Relaxed structures: Fm-3m PrH2(110) on Fm-3m TiN(100)

5 cells of PrH2(110) on 12 of TiN(100), with [1-1-1] along [01-2]; the film is strained by +2.5% and −3.4% in the plane and −0.5% along its normal. The learned potential PET-MAD placed the film on the substrate, for up to three pairs of terminations. DFT then relaxed up to 6 Å on each side of the interface, with the rest of the substrate held and the rest of the film rigid, and the same atoms of each slab alone.

The interface (60 H, 72 N, 30 Pr and 72 Ti atoms), relaxed in r2SCAN+rVV10:
234
Lattice="2.9929 8.9787 0 -11.9716 0 0 0 0 38.4" pbc="T T F"
N -11.97 0 7.532
N -8.977 0 7.532
N -5.984 0 7.532
N -2.991 0 7.532
N -8.977 2.993 7.532
N -5.984 2.993 7.532
N -2.991 2.993 7.532
N 0.001 2.993 7.532
N -8.977 5.985 7.532
N -5.984 5.985 7.532
N -2.991 5.985 7.532
N 0.001 5.985 7.532
Ti -10.475 1.494 7.714
Ti -7.482 1.494 7.714
Ti -4.489 1.494 7.714
Ti -1.496 1.494 7.714
Ti -7.482 4.487 7.714
Ti -4.489 4.487 7.714
Ti -1.496 4.487 7.714
Ti 1.497 4.487 7.714
Ti -7.482 7.48 7.714
Ti -4.489 7.48 7.714
Ti -1.496 7.48 7.714
Ti 1.497 7.48 7.714
N -10.475 1.495 9.695
N -7.482 1.495 9.695
N -4.49 1.495 9.695
N -1.497 1.495 9.695
Ti -8.981 2.991 9.716
Ti -5.988 2.991 9.716
Ti -2.995 2.991 9.716
Ti -0.002 2.991 9.716
N -7.482 4.488 9.695
N -4.49 4.488 9.695
N -1.497 4.488 9.695
N 1.496 4.488 9.695
Ti -8.981 5.984 9.716
Ti -5.988 5.984 9.716
Ti -2.995 5.984 9.716
Ti -0.002 5.984 9.716
N -7.482 7.481 9.695
N -4.49 7.481 9.695
N -1.497 7.481 9.695
N 1.496 7.481 9.695
Ti -5.988 8.977 9.716
Ti -2.995 8.977 9.716
Ti -0.002 8.977 9.716
Ti 2.991 8.977 9.716
Ti -10.478 1.496 11.796
Ti -7.485 1.496 11.796
Ti -4.492 1.496 11.796
Ti -1.499 1.496 11.796
N -8.979 2.992 11.825
N -5.986 2.992 11.825
N -2.993 2.992 11.825
N 0 2.992 11.825
Ti -7.485 4.489 11.796
Ti -4.492 4.489 11.796
Ti -1.499 4.489 11.796
Ti 1.494 4.489 11.796
N -8.979 5.984 11.825
N -5.986 5.984 11.825
N -2.993 5.984 11.825
N 0 5.984 11.825
Ti -7.485 7.482 11.796
Ti -4.492 7.482 11.796
Ti -1.499 7.482 11.796
Ti 1.494 7.482 11.796
N -5.986 8.977 11.825
N -2.993 8.977 11.825
N 0 8.977 11.825
N 2.992 8.977 11.825
Ti -8.982 0.006 13.945
N -10.482 1.494 13.902
N -7.479 1.492 13.892
N -4.49 1.491 13.908
N -1.496 1.495 13.911
Ti -8.979 2.983 13.94
Ti -5.984 2.986 13.943
Ti -0.003 2.995 13.93
N -10.474 4.487 13.884
N -7.479 4.487 13.915
N -4.495 4.483 13.903
N -1.499 4.486 13.892
Ti -8.976 5.977 13.946
Ti -5.988 5.988 13.947
Ti -2.996 5.971 13.935
Ti 0.001 5.993 13.929
N -7.485 7.479 13.92
N -4.493 7.476 13.886
N -1.498 7.479 13.888
N 1.5 7.482 13.898
Ti -2.993 8.967 13.929
Ti 2.989 8.974 13.949
Ti -2.994 0.003 13.952
Ti -2.992 2.986 13.954
Ti -10.489 1.486 16.013
Ti -7.491 1.498 15.988
Ti -4.456 1.486 16.029
Ti -1.518 1.493 16.035
N -8.97 2.985 16.05
N -5.985 2.973 16.035
N -0.002 2.998 15.999
Ti -10.425 4.489 15.973
Ti -4.508 4.477 16.015
Ti -1.523 4.482 16
N -3.002 5.984 16.016
N 0.011 5.98 15.994
Ti -4.54 7.465 15.979
Ti -1.482 7.478 15.993
Ti 1.527 7.49 16.004
N -2.997 8.968 15.994
N 0.001 0.006 16.054
N -2.998 2.992 16.085
Ti -7.465 4.496 16.059
N -8.964 5.983 16.065
N -5.997 5.976 16.058
Ti -7.493 7.466 16.068
N -6.002 8.977 16.051
N 0.005 8.964 16.073
Ti 0.02 3.084 17.943
Ti 0.065 5.983 17.93
Ti -3.029 8.896 17.929
Ti -8.956 0.047 18.042
Ti -5.957 2.914 18.004
Ti -9 2.96 18.045
Ti -3.045 5.99 17.979
Ti -0.054 0.016 18.051
Ti -2.974 3.011 18.112
N -10.473 4.49 18.112
Ti -8.998 5.91 18.119
Ti -5.944 6.032 18.114
N -4.492 7.485 18.116
Ti -0.011 8.931 18.096
N -7.464 1.449 18.169
N -10.514 1.544 18.218
N -1.477 1.521 18.247
N -4.498 4.482 18.186
N -1.49 4.541 18.228
N -1.5 7.428 18.219
N 1.499 7.461 18.16
N -4.504 1.442 18.264
N -7.45 4.43 18.263
N -7.496 7.509 18.285
H -5.853 6.229 20.265
H -8.846 5.611 20.374
H 2.311 8.89 20.65
Pr -1.305 5.869 20.721
H -0.481 8.198 20.728
Pr -5.39 0.687 20.835
Pr -0.041 2.129 20.82
H -1.984 3.587 20.843
Pr -6.83 4.146 20.797
H -3.132 7.34 20.838
Pr -7.727 7.646 20.834
H -10.073 0.849 20.926
H -4.849 2.907 20.893
H 0.524 4.435 20.895
H -7.312 1.925 21
H -5.338 4.582 22.638
Pr -9.997 4.978 22.617
H -2.569 5.44 22.636
H 0.029 6.337 22.621
Pr -4.488 6.804 22.644
Pr 0.831 8.568 22.643
H -6.752 0.079 22.685
H -4.076 0.959 22.685
Pr -8.735 1.397 22.709
H -1.416 1.844 22.674
H -10.71 2.718 22.684
Pr -3.357 3.216 22.683
H -8.057 3.663 22.699
H -9.184 7.212 22.652
H -6.43 8.104 22.7
H -0.836 0.022 24.641
Pr -5.433 0.497 24.643
Pr -0.068 2.28 24.631
Pr -6.653 4.116 24.612
H 0.717 4.545 24.616
H -8.644 5.42 24.633
Pr -1.256 5.894 24.637
H -5.851 6.354 24.639
H -3.239 7.222 24.615
Pr -7.842 7.663 24.623
H -0.465 8.142 24.626
H -10.075 0.94 24.674
H -7.395 1.85 24.673
H -4.689 2.764 24.656
H -2.021 3.636 24.651
H -6.731 0.07 26.574
H -4.167 0.926 26.572
Pr -8.738 1.395 26.558
H -1.343 1.865 26.574
H -10.751 2.722 26.572
Pr -3.35 3.191 26.558
H -7.928 3.661 26.574
H -5.364 4.517 26.572
Pr -9.935 4.987 26.558
H -2.54 5.457 26.574
H 0.023 6.313 26.572
Pr -4.547 6.782 26.558
H -9.125 7.253 26.574
H -6.561 8.109 26.572
Pr 0.84 8.578 26.558
H -0.842 0.04 28.567
Pr -5.446 0.497 28.606
H -10.055 0.957 28.569
H -7.426 1.835 28.567
Pr -0.058 2.293 28.606
H -4.667 2.753 28.569
H -2.039 3.631 28.567
Pr -6.643 4.089 28.606
H 0.72 4.549 28.569
H -8.623 5.427 28.567
Pr -1.255 5.884 28.606
H -5.865 6.344 28.569
H -3.236 7.223 28.567
Pr -7.84 7.68 28.606
H -0.477 8.14 28.569
Pr -8.737 1.392 30.388
Pr -3.35 3.188 30.388
Pr -9.934 4.984 30.388
Pr -4.547 6.779 30.388
Pr 0.841 8.575 30.388
H -6.822 0.034 30.629
H -4.076 0.95 30.645
H -1.435 1.83 30.629
H -10.66 2.746 30.645
H -8.02 3.625 30.629
H -5.273 4.541 30.645
H -2.632 5.421 30.629
H 0.114 6.337 30.645
H -9.217 7.217 30.629
H -6.47 8.133 30.645

The strained slab of Fm-3m PrH2(110) alone (60 H and 30 Pr atoms), relaxed in r2SCAN+rVV10:
90
Lattice="2.9929 8.9787 0 -11.9716 0 0 0 0 24" pbc="T T F"
H -0.775 0.039 7.103
H -10.112 0.919 7.104
H -7.36 1.835 7.104
H -4.725 2.714 7.104
H -1.972 3.631 7.103
H 0.663 4.51 7.104
H -8.557 5.426 7.104
H -5.922 6.306 7.104
H -3.17 7.222 7.104
H -0.534 8.102 7.104
Pr -5.444 0.479 7.335
Pr -0.056 2.275 7.335
Pr -6.641 4.07 7.335
Pr -1.253 5.866 7.335
Pr -7.838 7.662 7.335
H -6.782 0.034 9.092
H -4.105 0.925 9.092
Pr -8.736 1.377 9.075
H -1.395 1.83 9.092
H -10.689 2.72 9.093
Pr -3.349 3.173 9.075
H -7.979 3.625 9.092
H -5.302 4.516 9.092
Pr -9.933 4.968 9.075
H -2.592 5.421 9.092
H 0.085 6.312 9.092
Pr -4.546 6.764 9.075
H -9.177 7.217 9.092
H -6.499 8.108 9.092
Pr 0.842 8.56 9.075
H -0.842 0.017 11.068
Pr -5.443 0.479 11.066
H -10.045 0.942 11.068
H -7.427 1.813 11.068
Pr -0.056 2.275 11.066
H -4.657 2.738 11.068
H -2.039 3.608 11.068
Pr -6.641 4.071 11.066
H 0.73 4.533 11.068
H -8.624 5.404 11.068
Pr -1.253 5.867 11.066
H -5.854 6.329 11.068
H -3.237 7.2 11.068
Pr -7.838 7.662 11.066
H -0.467 8.125 11.068
H -6.727 0.052 13.014
H -4.163 0.908 13.012
Pr -8.734 1.377 12.998
H -1.34 1.847 13.014
H -10.748 2.704 13.012
Pr -3.347 3.173 12.998
H -7.924 3.643 13.014
H -5.36 4.499 13.012
Pr -9.931 4.969 12.998
H -2.537 5.439 13.014
H 0.027 6.295 13.012
Pr -4.544 6.764 12.998
H -9.121 7.235 13.014
H -6.558 8.091 13.012
Pr 0.843 8.56 12.998
H -0.838 0.022 15.006
Pr -5.442 0.479 15.046
H -10.051 0.939 15.009
H -7.423 1.817 15.006
Pr -0.055 2.275 15.046
H -4.664 2.735 15.009
H -2.035 3.613 15.006
Pr -6.639 4.071 15.046
H 0.723 4.531 15.009
H -8.62 5.409 15.006
Pr -1.252 5.867 15.046
H -5.861 6.326 15.009
H -3.233 7.205 15.006
Pr -7.837 7.662 15.046
H -0.474 8.122 15.009
Pr -8.733 1.374 16.828
Pr -3.346 3.17 16.828
Pr -9.931 4.966 16.828
Pr -4.543 6.761 16.828
Pr 0.844 8.557 16.828
H -6.819 0.016 17.068
H -4.073 0.932 17.084
H -1.432 1.812 17.068
H -10.657 2.728 17.084
H -8.016 3.607 17.068
H -5.27 4.523 17.084
H -2.629 5.403 17.068
H 0.117 6.319 17.084
H -9.213 7.199 17.068
H -6.467 8.115 17.084
